Relaxed structures: R3m InSe(0001) on P312 SrGeTeO6(11-20)

7 cells of InSe(0001) on 2 of SrGeTeO6(11-20), with [5-4-10] along [1-101]; the film is strained by +1.4% and −4.8% in the plane and +1.2% along its normal. The learned potential PET-MAD placed the film on the substrate, for up to three pairs of terminations. DFT then relaxed up to 6 Å on each side of the interface, with the rest of the substrate held and the rest of the film rigid, and the same atoms of each slab alone.

The interface (16 Ge, 42 In, 96 O, 42 Se, 16 Sr and 16 Te atoms), relaxed in r2SCAN+rVV10:
228
Lattice="5.3973 8.7767 0 -5.3973 8.7767 0 0 0 60.48" pbc="T T F"
O -1.61 6.067 7.878
O -1.61 14.844 7.878
O -1.61 2.664 7.965
O -1.61 11.441 7.965
O -1.023 8.753 8.718
O 4.374 8.753 8.718
Sr -0.092 4.234 8.941
Sr -0.092 13.01 8.941
Te -2.252 7.309 9.029
Te 3.145 7.309 9.029
O -3.471 8.824 9.018
O 1.926 8.824 9.018
Ge -2.21 10.238 8.981
Ge 3.187 10.238 8.981
O -3.671 6.219 9.854
O 1.727 6.219 9.854
O -3.716 11.321 9.864
O 1.681 11.321 9.864
O -1.48 7.04 10.739
O 3.917 7.04 10.739
O -1.515 10.435 10.682
O 3.883 10.435 10.682
O -1.681 4.399 10.854
O -1.681 13.176 10.854
Sr -5.164 8.781 11.199
Sr 0.233 8.781 11.199
Ge -2.736 5.836 11.513
Ge 2.661 5.836 11.513
Te -2.751 11.688 11.493
Te 2.647 11.688 11.493
O 1.507 4.414 11.989
O 1.507 13.191 11.989
O -3.778 7.112 12.423
O 1.619 7.112 12.423
O -3.804 10.414 12.487
O 1.593 10.414 12.487
O -1.712 2.79 13.122
O -1.702 5.949 13.098
O -1.712 11.567 13.122
O -1.702 14.726 13.098
O -1.624 8.79 13.434
O 3.773 8.79 13.434
Sr 0 4.388 14.039
Te -2.699 7.314 14.039
Te 2.699 7.314 14.039
Ge -2.699 10.239 14.039
Ge 2.699 10.239 14.039
Sr 0 13.165 14.039
O -3.774 8.79 14.644
O 1.624 8.79 14.644
O 1.624 2.711 14.993
O 1.624 6.052 15.015
O 1.624 11.488 14.993
O 1.624 14.829 15.015
O -1.624 7.1 15.62
O 3.773 7.1 15.62
O -1.624 10.441 15.597
O 3.773 10.441 15.597
O -1.624 4.401 15.968
O -1.624 13.178 15.968
Sr 0 0 16.573
Ge -2.699 5.851 16.573
Ge 2.699 5.851 16.573
Sr 0 8.777 16.573
Te -2.699 11.702 16.573
Te 2.699 11.702 16.573
O 1.624 4.401 17.178
O 1.624 13.178 17.178
O -3.774 7.1 17.526
O 1.624 7.1 17.526
O -3.774 10.441 17.549
O 1.624 10.441 17.549
O -1.624 6.052 18.131
O -1.624 14.829 18.131
O -1.624 2.712 18.153
O -1.624 11.488 18.153
O -1.624 8.79 18.502
O 3.773 8.79 18.502
Sr 0 4.388 19.107
Te -2.699 7.314 19.107
Te 2.699 7.314 19.107
Ge -2.699 10.239 19.107
Ge 2.699 10.239 19.107
Sr 0 13.165 19.107
O -3.774 8.79 19.711
O 1.624 8.79 19.711
O 1.624 2.711 20.06
O 1.624 6.052 20.082
O 1.624 11.488 20.06
O 1.624 14.829 20.082
O -1.624 7.1 20.687
O 3.773 7.1 20.687
O -1.624 10.441 20.665
O 3.773 10.441 20.665
O -1.624 4.401 21.035
O -1.624 13.178 21.035
Sr 0 0 21.64
Ge -2.699 5.851 21.64
Ge 2.699 5.851 21.64
Sr 0 8.777 21.64
Te -2.699 11.702 21.64
Te 2.699 11.702 21.64
O 1.624 4.401 22.245
O 1.624 13.178 22.245
O -3.685 7.185 22.55
O 1.696 7.164 22.571
O 1.703 10.342 22.575
O -3.707 10.366 22.594
O -1.613 2.712 23.237
O -1.596 6.045 23.203
O -1.618 11.494 23.249
O -1.606 14.803 23.199
O -1.522 8.81 23.691
O 3.874 8.783 23.683
Ge 2.74 10.212 24.148
Te -2.658 7.32 24.175
Te 2.737 7.292 24.186
Ge -2.668 10.236 24.175
Sr -0.184 4.381 24.401
Sr -0.202 13.158 24.427
O -3.735 8.795 24.811
O 1.683 8.778 24.829
O 1.506 11.413 24.928
O 1.525 2.684 24.973
O 1.516 6.044 25.017
O 1.522 14.824 24.951
O 3.716 6.935 25.795
O -1.724 6.977 25.823
O -1.704 10.592 25.843
O 3.71 10.625 25.784
O -1.899 4.464 26.612
Ge -3.204 5.853 26.65
Te 2.31 11.718 26.608
O -1.883 13.209 26.597
Ge 2.252 5.841 26.697
Te -3.094 11.692 26.679
Sr 0.018 17.426 26.736
Sr 0.099 8.634 26.773
O 1.044 13.119 26.874
O 1.092 4.351 27.027
O -3.901 6.997 27.673
O 1.656 7.046 27.725
O -3.812 10.405 27.73
O 1.705 10.48 27.777
Se -0.692 1.845 30.093
Se 0.049 5.611 30.104
Se 3.98 6.881 30.062
Se -2.196 11.924 30.105
Se 1.66 13.127 30.137
Se -2.945 8.154 30.168
Se 0.798 9.312 30.222
In -1.485 3.968 31.441
In 2.338 5.281 31.376
In 3.141 8.971 31.404
In -3.801 10.274 31.399
In 0.058 11.507 31.429
In 0.831 15.273 31.39
In -0.756 7.669 31.52
In -1.497 3.962 34.214
In 2.36 5.227 34.189
In 3.131 8.98 34.2
In -3.812 10.245 34.196
In 0.042 11.494 34.211
In 0.818 15.252 34.187
In -0.73 7.723 34.251
Se -0.68 1.847 35.509
Se 0.091 5.608 35.509
Se 3.946 6.862 35.509
Se -2.993 8.116 35.509
Se 0.862 9.37 35.509
Se -2.222 11.877 35.509
Se 1.633 13.131 35.509
Se 0.874 3.509 38.65
Se -2.21 6.017 38.65
Se 1.645 7.271 38.65
Se -1.439 9.778 38.65
Se 2.416 11.032 38.65
Se -0.668 13.54 38.65
Se 0.103 17.301 38.65
In -0.712 1.868 39.954
In 0.059 5.629 39.954
In 3.914 6.883 39.954
In -3.025 8.137 39.954
In 0.83 9.39 39.954
In -2.254 11.898 39.954
In 1.601 13.152 39.954
In -0.722 1.877 42.738
In 0.049 5.638 42.738
In 3.904 6.892 42.738
In -3.036 8.146 42.738
In 0.82 9.4 42.738
In -2.265 11.908 42.738
In 1.591 13.161 42.738
Se 0.862 3.519 44.043
Se -2.222 6.026 44.043
Se 1.633 7.28 44.043
Se -1.451 9.788 44.043
Se 2.404 11.042 44.043
Se -0.68 13.549 44.043
Se 0.091 17.311 44.043
Se -1.439 3.927 47.184
Se 2.416 5.181 47.184
Se -0.668 7.689 47.184
Se 3.187 8.942 47.184
Se -3.752 10.196 47.184
Se 0.103 11.45 47.184
Se 0.874 15.211 47.184
In 0.83 3.539 48.488
In -2.254 6.047 48.488
In 1.601 7.301 48.488
In -1.483 9.809 48.488
In 2.372 11.062 48.488
In -0.712 13.57 48.488
In 0.059 17.331 48.488
In 0.828 3.54 51.272
In -2.257 6.047 51.272
In 1.599 7.301 51.272
In -1.486 9.809 51.272
In 2.37 11.062 51.272
In -0.715 13.57 51.272
In 0.057 17.331 51.272
Se -1.442 3.926 52.579
Se 2.413 5.18 52.579
Se -0.671 7.687 52.579
Se 3.184 8.941 52.579
Se -3.755 10.195 52.579
Se 0.1 11.449 52.579
Se 0.871 15.21 52.579

The strained slab of R3m InSe(0001) alone (42 In and 42 Se atoms), relaxed in r2SCAN+rVV10:
84
Lattice="5.3973 8.7767 0 -5.3973 8.7767 0 0 0 35.84" pbc="T T F"
Se -0.679 1.84 6.688
Se 0.093 5.603 6.688
Se 3.949 6.855 6.688
Se -2.991 8.108 6.688
Se 0.865 9.362 6.687
Se -2.22 11.87 6.689
Se 1.635 13.123 6.688
In -1.494 3.961 7.995
In 2.362 5.214 7.995
In -0.723 7.722 7.995
In 3.132 8.975 7.995
In -3.808 10.228 7.994
In 0.048 11.482 7.994
In 0.819 15.243 7.994
In -1.502 3.96 10.782
In 2.353 5.214 10.782
In -0.731 7.721 10.782
In 3.124 8.976 10.782
In -3.816 10.229 10.782
In 0.04 11.483 10.781
In 0.811 15.244 10.781
Se -0.686 1.84 12.083
Se 0.085 5.601 12.083
Se 3.94 6.855 12.083
Se -2.999 8.109 12.083
Se 0.856 9.363 12.083
Se -2.228 11.87 12.083
Se 1.627 13.124 12.083
Se 0.868 3.502 15.223
Se -2.216 6.01 15.223
Se 1.639 7.264 15.223
Se -1.445 9.771 15.223
Se 2.41 11.025 15.223
Se -0.674 13.533 15.223
Se 0.097 17.294 15.223
In -0.718 1.861 16.527
In 0.053 5.622 16.527
In 3.908 6.876 16.527
In -3.031 8.13 16.527
In 0.824 9.383 16.527
In -2.26 11.891 16.527
In 1.595 13.145 16.527
In -0.728 1.87 19.312
In 0.042 5.631 19.312
In 3.898 6.885 19.312
In -3.042 8.139 19.312
In 0.814 9.393 19.312
In -2.271 11.901 19.312
In 1.585 13.154 19.312
Se 0.856 3.512 20.616
Se -2.228 6.019 20.616
Se 1.627 7.273 20.616
Se -1.457 9.781 20.616
Se 2.398 11.035 20.616
Se -0.686 13.542 20.616
Se 0.085 17.304 20.616
Se -1.445 3.92 23.757
Se 2.41 5.174 23.757
Se -0.674 7.682 23.757
Se 3.181 8.935 23.757
Se -3.758 10.189 23.757
Se 0.097 11.443 23.757
Se 0.868 15.204 23.757
In 0.824 3.532 25.061
In -2.26 6.04 25.061
In 1.595 7.294 25.061
In -1.489 9.802 25.061
In 2.366 11.055 25.061
In -0.718 13.563 25.061
In 0.053 17.324 25.061
In 0.821 3.533 27.846
In -2.263 6.04 27.846
In 1.593 7.294 27.846
In -1.492 9.802 27.846
In 2.364 11.055 27.846
In -0.721 13.563 27.846
In 0.05 17.325 27.846
Se -1.448 3.919 29.153
Se 2.407 5.173 29.153
Se -0.677 7.68 29.153
Se 3.178 8.934 29.153
Se -3.761 10.188 29.153
Se 0.094 11.442 29.153
Se 0.865 15.203 29.153
